Relaxed crystal structures

IrTe2 (P-3m1), relaxed in PBE:
{"group": "P-3m1", "cell": {"a": 3.986, "c": 5.531}, "sites": [["Ir", "1a", 0, 0, 0], ["Te", "2d", "1/3", "2/3", 0.2472]]}
